Relaxed point defects in NiSi (P213)

Each is one defect in a periodic cell, named by the atoms that it adds and removes. Nearby atoms may have rearranged, and its site needn't be the most stable one. Unless it was free, the lattice is the bulk crystal's, which may come from another functional.

Ga in place of one Ni atom (GaNi35Si36), relaxed in r2SCAN:
72
Lattice="0 -4.4644 -8.9289 -8.9289 0 4.4644 -4.4644 8.9289 0" pbc="T T T"
Ni -4.908 2.733 -7.19
Si -2.641 -2.678 -7.137
Ni -7.122 -0.418 -6.259
Ni -2.686 -0.442 -6.262
Si -4.888 0.451 -6.278
Si -4.919 -4.024 -6.241
Ni -7.15 4.021 -6.219
Si -4.906 4.899 -6.14
Ni -1.801 -2.654 -4.883
Ni -6.243 -2.637 -4.912
Si -4.034 -1.778 -4.903
Si -8.492 -1.688 -4.902
Ni -10.676 1.773 -4.912
Ni -6.218 1.802 -4.916
Si -8.474 2.67 -4.894
Si -4.012 2.677 -4.909
Ga -8.545 -4.089 -4.072
Si -1.8 -0.428 -4.058
Si -10.7 -0.454 -4.028
Si -6.245 -0.398 -4.031
Ni -8.462 0.485 -4.004
Ni -4.004 0.474 -4.022
Si -10.611 4.026 -4.04
Si -6.254 4.036 -4.017
Ni -8.446 4.937 -4.008
Ni -3.995 4.913 -3.969
Ni -4.902 -1.752 -2.678
Si -11.595 1.828 -2.688
Si -7.104 1.804 -2.655
Si -2.664 1.816 -2.664
Ni -9.338 2.676 -2.666
Ni -4.903 2.685 -2.686
Si -7.13 6.272 -2.654
Ni -4.927 7.129 -2.683
Si -7.097 -2.629 -2.642
Ni -9.374 -1.783 -2.646
Ni -2.702 -0.452 -1.799
Ni -7.141 -0.438 -1.771
Si -9.367 0.439 -1.812
Si -4.898 0.452 -1.801
Ni -11.586 4.026 -1.793
Ni -7.124 4.013 -1.777
Ni -2.671 4.01 -1.766
Si -9.335 4.902 -1.792
Si -4.896 4.87 -1.781
Ni -1.732 1.733 -0.454
Ni -10.71 1.789 -0.471
Ni -6.267 6.227 -0.456
Si -4.006 6.936 -0.492
Si -8.487 -1.799 -0.41
Ni -6.25 1.775 -0.432
Si -4.009 2.629 -0.435
Si -8.486 2.68 -0.437
Ni -10.696 6.24 -0.439
Si -8.517 7.132 -0.431
Ni -8.462 0.466 0.392
Si -10.723 4.03 0.429
Si -6.261 4.022 0.44
Si -6.294 -0.444 0.464
Ni -4.091 0.462 0.474
Ni -3.988 4.831 0.47
Ni -8.473 4.923 0.457
Si -6.449 8.428 0.457
Si -7.145 1.794 1.826
Ni -9.374 2.715 1.772
Ni -4.912 2.669 1.784
Si -11.574 6.274 1.804
Si -7.116 6.265 1.807
Ni -9.373 7.158 1.797
Si -9.432 0.458 2.486
Si -9.353 4.913 2.661
Ni -11.671 8.48 2.732

Ga in place of one Si atom (GaNi36Si35), relaxed in r2SCAN:
72
Lattice="0 -4.4644 -8.9289 -8.9289 0 4.4644 -4.4644 8.9289 0" pbc="T T T"
Si -2.676 -2.673 -7.124
Ni -4.921 2.676 -7.148
Si -4.892 -4.042 -6.27
Si -4.901 0.432 -6.263
Si -4.891 4.897 -6.275
Ni -7.152 -0.449 -6.243
Ni -2.691 -0.45 -6.244
Ni -7.146 4.007 -6.241
Ni -6.229 -2.682 -4.983
Ni -1.781 -2.688 -4.915
Si -8.497 -1.811 -4.893
Si -4.032 -1.8 -4.899
Ni -10.709 1.782 -4.919
Ni -6.247 1.773 -4.906
Si -8.496 2.664 -4.892
Si -4.044 2.659 -4.892
Ni -8.507 -4.042 -4.045
Si -10.735 -0.427 -4.043
Si -6.258 -0.446 -4.022
Si -1.799 -0.435 -4.035
Ni -8.471 0.444 -4.006
Ni -4.01 0.456 -4.016
Si -10.739 4.039 -4.03
Si -6.262 4.035 -4.034
Ni -8.483 4.92 -4.009
Ni -4.008 4.922 -4.022
Ga -7.123 -2.658 -2.657
Ni -9.449 -1.767 -2.685
Ni -4.852 -1.748 -2.677
Si -11.592 1.786 -2.673
Si -7.132 1.809 -2.665
Si -2.665 1.799 -2.664
Ni -9.381 2.683 -2.69
Ni -4.916 2.692 -2.681
Si -7.121 6.262 -2.667
Ni -4.913 7.149 -2.696
Ni -2.677 -0.45 -1.78
Si -9.363 0.432 -1.8
Si -4.89 0.444 -1.795
Ni -11.612 3.944 -1.764
Ni -7.155 4.02 -1.783
Ni -2.686 4.014 -1.785
Si -9.375 4.906 -1.794
Si -4.896 4.901 -1.806
Ni -7.14 -0.387 -1.745
Si -8.489 -1.794 -0.45
Ni -6.245 1.793 -0.452
Ni -1.787 1.777 -0.455
Ni -6.242 6.238 -0.453
Ni -10.71 1.772 -0.449
Si -8.502 2.669 -0.438
Si -4.03 2.664 -0.435
Ni -10.675 6.253 -0.386
Si -8.483 7.131 -0.424
Si -4.033 7.124 -0.438
Si -6.257 -0.423 0.445
Si -10.727 4.03 0.432
Si -6.268 4.03 0.431
Ni -4.021 4.914 0.448
Si -6.268 8.489 0.434
Ni -8.482 0.457 0.452
Ni -4.01 0.452 0.453
Ni -8.473 4.913 0.459
Si -7.135 1.805 1.788
Ni -9.381 2.682 1.779
Ni -4.915 2.688 1.773
Si -11.597 6.266 1.805
Si -7.125 6.26 1.804
Ni -9.375 7.142 1.792
Si -9.367 0.432 2.657
Si -9.361 4.89 2.674
Ni -11.617 8.475 2.681

Bi in place of one Ni atom (BiNi35Si36), relaxed in r2SCAN:
72
Lattice="0 -4.4644 -8.9289 -8.9289 0 4.4644 -4.4644 8.9289 0" pbc="T T T"
Si -2.636 -2.684 -7.155
Ni -4.988 2.593 -7.158
Ni -7.1 -0.406 -6.285
Ni -2.68 -0.439 -6.274
Si -4.893 0.419 -6.258
Si -4.928 -4.015 -6.232
Ni -7.147 4.034 -6.192
Si -4.904 4.868 -6.008
Ni -6.194 -2.555 -4.923
Ni -1.819 -2.624 -4.877
Si -4.024 -1.756 -4.913
Si -8.503 -1.564 -4.916
Ni -10.652 1.774 -4.885
Ni -6.221 1.805 -4.9
Si -8.466 2.682 -4.894
Si -4.011 2.673 -4.938
Bi -8.624 -4.122 -4.114
Si -1.815 -0.43 -4.091
Si -10.696 -0.465 -4.014
Si -6.263 -0.381 -4.014
Ni -8.476 0.534 -3.988
Ni -4.016 0.487 -4.04
Si -10.506 4.037 -4.035
Si -6.25 4.035 -4.004
Ni -8.401 4.956 -4.021
Ni -3.969 4.873 -3.915
Ni -4.848 -1.703 -2.682
Si -7.099 1.816 -2.657
Si -11.615 1.855 -2.696
Si -2.689 1.851 -2.707
Ni -4.91 2.679 -2.694
Si -7.119 6.281 -2.658
Ni -4.927 7.101 -2.713
Si -6.998 -2.575 -2.576
Ni -9.375 -1.74 -2.58
Ni -9.308 2.67 -2.643
Ni -7.148 -0.4 -1.757
Ni -2.746 -0.445 -1.845
Si -9.376 0.454 -1.811
Si -4.911 0.474 -1.817
Ni -7.124 4.02 -1.78
Si -4.912 4.828 -1.77
Si -9.305 4.929 -1.804
Ni -11.482 4.028 -1.717
Ni -2.662 4.015 -1.748
Si -3.996 6.753 -0.565
Ni -10.719 1.796 -0.489
Ni -1.878 1.779 -0.527
Ni -6.304 6.183 -0.466
Si -8.536 7.123 -0.45
Si -8.458 -1.834 -0.407
Ni -6.272 1.763 -0.437
Si -4.056 2.635 -0.446
Si -8.477 2.68 -0.436
Ni -10.659 6.232 -0.386
Ni -8.443 0.457 0.345
Si -6.279 3.993 0.435
Si -6.294 -0.452 0.45
Ni -4.157 0.501 0.468
Si -10.701 4.019 0.455
Ni -4 4.767 0.512
Ni -8.478 4.912 0.455
Si -6.649 8.329 0.472
Si -7.158 1.764 1.848
Ni -9.345 2.741 1.77
Ni -4.929 2.66 1.789
Si -11.547 6.243 1.807
Si -7.151 6.241 1.832
Ni -9.363 7.164 1.801
Si -9.542 0.478 2.308
Ni -11.609 8.399 2.644
Si -9.351 4.928 2.661

Bi in place of one Si atom (BiNi36Si35), relaxed in r2SCAN:
72
Lattice="0 -4.4644 -8.9289 -8.9289 0 4.4644 -4.4644 8.9289 0" pbc="T T T"
Ni -4.913 2.648 -7.165
Si -2.7 -2.692 -7.108
Si -4.902 -4.04 -6.272
Si -4.893 0.439 -6.275
Si -4.966 4.818 -6.264
Ni -7.141 -0.431 -6.247
Ni -2.697 -0.441 -6.241
Ni -7.188 3.99 -6.235
Ni -6.226 -2.643 -5.094
Si -8.562 -1.806 -4.968
Ni -1.757 -2.677 -4.911
Si -4.01 -1.812 -4.937
Ni -10.7 1.734 -4.915
Ni -6.242 1.825 -4.936
Si -8.502 2.657 -4.869
Si -4.044 2.669 -4.888
Ni -8.581 -4.134 -4.113
Si -6.19 -0.342 -4.069
Si -10.727 3.966 -4.113
Si -10.735 -0.443 -4.04
Si -1.813 -0.43 -4.021
Ni -8.452 0.42 -4.012
Ni -3.986 0.498 -4.034
Si -6.262 4.057 -4.038
Ni -8.504 4.925 -3.997
Ni -4.007 4.933 -4.034
Ni -9.55 -1.77 -2.657
Ni -4.659 -1.652 -2.746
Si -11.574 1.758 -2.687
Si -2.667 1.801 -2.651
Si -7.139 1.861 -2.696
Ni -9.376 2.709 -2.681
Ni -4.912 2.7 -2.686
Si -7.078 6.245 -2.679
Ni -4.924 7.148 -2.659
Bi -7.073 -2.614 -2.614
Ni -2.652 -0.437 -1.759
Si -4.889 0.45 -1.793
Si -9.397 0.453 -1.816
Ni -11.59 3.837 -1.764
Ni -7.101 4.018 -1.786
Ni -2.685 3.998 -1.769
Si -4.873 4.899 -1.803
Ni -7.197 -0.186 -1.669
Si -9.272 4.884 -1.722
Ni -6.218 1.836 -0.452
Ni -6.245 6.229 -0.46
Si -8.512 -1.724 -0.354
Ni -10.707 1.763 -0.435
Ni -1.812 1.754 -0.443
Si -8.483 2.663 -0.447
Si -4.022 2.658 -0.434
Si -8.489 7.135 -0.421
Si -4.022 7.088 -0.447
Ni -10.59 6.194 -0.185
Si -6.249 -0.422 0.439
Si -10.744 3.995 0.448
Si -6.254 4.035 0.433
Ni -4.02 4.9 0.448
Si -6.3 8.459 0.446
Ni -4.015 0.449 0.456
Ni -8.504 0.485 0.473
Ni -8.439 4.894 0.488
Si -7.137 1.824 1.753
Ni -9.386 2.683 1.752
Ni -4.903 2.694 1.758
Si -7.125 6.265 1.795
Ni -9.368 7.154 1.841
Si -11.615 6.249 1.857
Si -9.384 0.443 2.641
Ni -7.169 -0.447 2.65
Si -9.354 4.884 2.669

As in place of one Ni atom (AsNi35Si36), relaxed in r2SCAN:
72
Lattice="0 -4.4644 -8.9289 -8.9289 0 4.4644 -4.4644 8.9289 0" pbc="T T T"
Si -2.611 -2.665 -7.156
Ni -4.906 -1.796 -7.132
Ni -4.965 2.56 -7.027
Ni -2.677 -0.44 -6.265
Si -4.812 4.927 -6.251
Si -4.866 -4.026 -6.246
Ni -7.152 -0.452 -6.211
Si -4.906 0.393 -6.215
Ni -7.093 4.04 -6.224
Ni -1.76 -2.678 -4.904
Ni -6.164 -2.616 -4.907
Si -3.996 -1.783 -4.886
Ni -10.675 1.833 -4.89
Ni -6.227 1.806 -4.866
Si -8.474 2.706 -4.894
Si -4.016 2.684 -4.889
Si -8.461 -1.775 -4.814
As -8.79 -4.294 -4.323
Si -1.798 -0.447 -4.079
Si -10.709 -0.393 -4.025
Si -6.239 -0.396 -4.005
Ni -8.459 0.509 -4.006
Ni -3.987 0.472 -4.013
Si -6.226 4.043 -4.024
Si -10.698 4.116 -3.993
Ni -8.423 4.925 -4.01
Ni -3.991 4.917 -3.975
Si -7.153 -2.696 -2.705
Ni -4.894 -1.753 -2.663
Si -11.614 1.859 -2.677
Si -2.679 1.855 -2.681
Ni -9.343 2.71 -2.674
Ni -4.914 2.686 -2.671
Si -7.123 6.266 -2.659
Ni -4.924 7.112 -2.713
Ni -9.375 -1.705 -2.627
Si -7.112 1.817 -2.65
Ni -7.132 -0.428 -1.761
Ni -2.743 -0.449 -1.843
Si -9.348 0.472 -1.808
Si -4.907 0.457 -1.809
Ni -7.123 4.018 -1.767
Ni -2.68 4.067 -1.772
Si -9.315 4.914 -1.782
Si -4.914 4.869 -1.788
Ni -11.54 4.03 -1.712
Ni -10.706 1.785 -0.472
Ni -1.878 1.931 -0.51
Si -3.996 6.88 -0.538
Si -8.469 -1.796 -0.417
Ni -6.251 1.775 -0.433
Si -8.483 2.683 -0.428
Si -4.059 2.687 -0.435
Ni -6.296 6.174 -0.437
Ni -10.687 6.258 -0.448
Si -8.516 7.119 -0.447
Si -6.237 -0.441 0.42
Ni -8.444 0.469 0.404
Ni -4.05 0.493 0.446
Si -10.704 4.041 0.45
Si -6.287 3.998 0.477
Ni -8.478 4.913 0.493
Ni -4.033 4.856 0.509
Si -6.509 8.348 0.466
Ni -9.35 2.719 1.792
Si -11.55 6.269 1.786
Ni -9.33 7.144 1.789
Si -7.129 1.765 1.861
Si -7.129 6.235 1.857
Si -9.512 0.486 2.409
Ni -11.478 8.419 2.598
Si -9.36 4.907 2.707

As in place of one Si atom (AsNi36Si35), relaxed in r2SCAN:
72
Lattice="0 -4.4644 -8.9289 -8.9289 0 4.4644 -4.4644 8.9289 0" pbc="T T T"
Ni -4.911 2.67 -7.156
Si -2.674 -2.674 -7.119
Si -4.898 -4.029 -6.263
Si -4.893 0.439 -6.264
Si -4.924 4.862 -6.264
Ni -7.139 -0.44 -6.242
Ni -2.687 -0.447 -6.238
Ni -7.162 4.002 -6.242
Ni -6.241 -2.669 -4.981
Ni -1.765 -2.677 -4.916
Si -8.523 -1.8 -4.925
Si -4.023 -1.803 -4.906
Ni -10.706 1.764 -4.915
Ni -6.244 1.796 -4.92
Si -8.498 2.663 -4.882
Si -4.03 2.664 -4.895
Ni -8.535 -4.076 -4.072
Si -10.726 4.006 -4.065
Si -10.729 -0.435 -4.028
Si -6.239 -0.396 -4.03
Si -1.798 -0.429 -4.028
Ni -8.468 0.438 -4.011
Ni -3.999 0.472 -4.017
Si -6.261 4.043 -4.038
Ni -8.488 4.918 -4.008
Ni -4.007 4.918 -4.021
Ni -9.447 -1.781 -2.674
Ni -4.806 -1.731 -2.702
Si -11.583 1.787 -2.672
Si -7.132 1.822 -2.672
Si -2.661 1.803 -2.661
Ni -9.377 2.698 -2.677
Ni -4.912 2.69 -2.686
Si -7.111 6.261 -2.676
Ni -4.918 7.145 -2.681
As -7.115 -2.654 -2.65
Ni -2.671 -0.445 -1.774
Si -9.369 0.439 -1.803
Si -4.892 0.439 -1.795
Ni -11.602 3.945 -1.777
Ni -7.128 4.017 -1.789
Ni -2.68 4.008 -1.774
Si -9.327 4.906 -1.775
Si -4.885 4.897 -1.802
Ni -7.162 -0.334 -1.731
Ni -6.247 6.235 -0.46
Si -8.488 -1.777 -0.403
Ni -10.7 1.777 -0.448
Ni -6.227 1.806 -0.448
Ni -1.792 1.772 -0.449
Si -8.484 2.67 -0.436
Si -4.024 2.666 -0.431
Si -8.494 7.135 -0.425
Si -4.029 7.11 -0.445
Ni -10.66 6.233 -0.333
Si -6.254 -0.424 0.438
Si -10.728 4.023 0.437
Si -6.26 4.034 0.432
Si -6.278 8.478 0.434
Ni -8.48 0.468 0.463
Ni -4.011 0.454 0.456
Ni -8.461 4.914 0.464
Ni -4.014 4.912 0.454
Si -7.129 1.812 1.787
Ni -9.379 2.69 1.77
Ni -4.909 2.693 1.777
Si -11.598 6.258 1.822
Si -7.125 6.264 1.797
Ni -9.373 7.153 1.81
Si -9.373 0.437 2.65
Ni -7.156 -0.446 2.669
Si -9.354 4.894 2.67

Al in place of one Ni atom (AlNi35Si36), relaxed in r2SCAN:
72
Lattice="0 -4.4644 -8.9289 -8.9289 0 4.4644 -4.4644 8.9289 0" pbc="T T T"
Ni -4.901 2.755 -7.195
Si -2.647 -2.684 -7.135
Ni -2.691 -0.454 -6.262
Ni -7.124 -0.415 -6.27
Si -4.89 0.454 -6.287
Si -4.921 -4.023 -6.244
Ni -7.167 4.009 -6.223
Si -4.924 4.897 -6.144
Ni -6.28 -2.669 -4.912
Ni -1.814 -2.66 -4.888
Si -4.053 -1.789 -4.906
Si -8.494 -1.687 -4.927
Ni -10.685 1.76 -4.923
Ni -6.219 1.799 -4.923
Si -8.483 2.658 -4.895
Si -4.016 2.671 -4.906
Si -1.807 -0.429 -4.054
Al -8.507 -4.036 -4.032
Si -10.707 -0.454 -4.027
Si -6.25 -0.409 -4.035
Ni -8.462 0.473 -4.004
Ni -4.013 0.467 -4.027
Si -10.622 4.007 -4.031
Si -6.263 4.031 -4.023
Ni -8.463 4.927 -4.007
Ni -4 4.911 -3.979
Ni -9.372 -1.815 -2.675
Ni -4.898 -1.749 -2.673
Si -11.599 1.821 -2.696
Si -7.103 1.801 -2.661
Si -2.663 1.804 -2.665
Ni -9.34 2.662 -2.67
Ni -4.903 2.687 -2.686
Si -7.136 6.263 -2.658
Ni -4.935 7.124 -2.697
Si -7.073 -2.612 -2.611
Ni -2.712 -0.46 -1.809
Ni -7.138 -0.427 -1.759
Si -9.371 0.421 -1.814
Si -4.892 0.455 -1.797
Ni -11.612 4.017 -1.811
Ni -7.128 4.007 -1.784
Ni -2.672 4.001 -1.771
Si -9.347 4.897 -1.792
Si -4.893 4.877 -1.786
Ni -10.716 1.784 -0.484
Ni -6.27 6.214 -0.463
Si -4.022 6.979 -0.481
Si -8.492 -1.8 -0.418
Ni -1.708 1.728 -0.44
Ni -6.248 1.774 -0.435
Si -4.004 2.628 -0.433
Si -8.49 2.673 -0.444
Ni -10.689 6.251 -0.419
Si -8.504 7.136 -0.421
Ni -8.474 0.46 0.404
Si -10.733 4.029 0.417
Si -6.264 4.02 0.43
Ni -8.479 4.921 0.449
Si -6.413 8.436 0.444
Si -6.295 -0.432 0.48
Ni -4.074 0.458 0.476
Ni -3.993 4.846 0.458
Si -7.155 1.796 1.821
Ni -9.386 2.71 1.751
Ni -4.924 2.672 1.782
Si -11.591 6.278 1.81
Si -7.119 6.269 1.797
Ni -9.387 7.155 1.8
Si -9.428 0.447 2.52
Si -9.357 4.904 2.653
Ni -11.682 8.496 2.762

Al in place of one Si atom (AlNi36Si35), relaxed in r2SCAN:
72
Lattice="0 -4.4644 -8.9289 -8.9289 0 4.4644 -4.4644 8.9289 0" pbc="T T T"
Si -2.671 -2.668 -7.127
Ni -4.919 2.677 -7.147
Si -4.886 -4.04 -6.267
Si -4.899 0.432 -6.262
Si -4.876 4.91 -6.281
Ni -7.152 -0.445 -6.246
Ni -2.684 -0.448 -6.247
Ni -7.133 4.011 -6.241
Ni -6.222 -2.681 -4.97
Ni -1.783 -2.69 -4.916
Si -8.481 -1.815 -4.88
Si -4.027 -1.794 -4.895
Ni -10.707 1.794 -4.913
Ni -6.246 1.766 -4.9
Si -8.491 2.669 -4.891
Si -4.044 2.659 -4.892
Ni -8.51 -4.047 -4.052
Si -6.26 -0.459 -4.014
Si -10.731 -0.423 -4.044
Si -1.796 -0.435 -4.038
Ni -8.468 0.444 -4.001
Ni -4.008 0.456 -4.015
Si -6.258 4.036 -4.034
Si -10.742 4.053 -4.015
Ni -8.483 4.924 -4.009
Ni -3.999 4.923 -4.024
Al -7.123 -2.66 -2.658
Ni -9.436 -1.761 -2.687
Ni -4.855 -1.744 -2.664
Si -11.591 1.789 -2.671
Si -7.128 1.81 -2.661
Si -2.66 1.801 -2.665
Ni -9.377 2.68 -2.693
Ni -4.913 2.697 -2.681
Si -7.119 6.265 -2.668
Ni -4.906 7.146 -2.71
Ni -2.677 -0.451 -1.784
Si -9.357 0.436 -1.796
Si -4.883 0.453 -1.792
Ni -11.611 3.956 -1.759
Ni -7.162 4.026 -1.784
Ni -2.682 4.016 -1.784
Si -9.386 4.913 -1.798
Si -4.894 4.903 -1.809
Ni -7.127 -0.391 -1.741
Si -8.48 -1.799 -0.465
Ni -6.245 1.795 -0.45
Ni -1.783 1.78 -0.458
Ni -6.239 6.234 -0.454
Ni -10.709 1.777 -0.449
Si -8.501 2.671 -0.437
Si -4.027 2.667 -0.434
Ni -10.668 6.265 -0.389
Si -8.474 7.134 -0.417
Si -4.034 7.122 -0.443
Si -10.718 4.032 0.437
Si -6.268 4.03 0.431
Ni -4.019 4.916 0.448
Si -6.266 8.488 0.431
Si -6.251 -0.417 0.453
Ni -8.479 0.456 0.452
Ni -4.006 0.455 0.456
Ni -8.473 4.914 0.461
Si -7.131 1.804 1.792
Ni -9.372 2.682 1.789
Ni -4.913 2.69 1.777
Si -11.591 6.268 1.807
Si -7.121 6.261 1.806
Ni -9.37 7.143 1.796
Si -9.367 0.429 2.654
Si -9.358 4.893 2.681
Ni -11.613 8.477 2.685
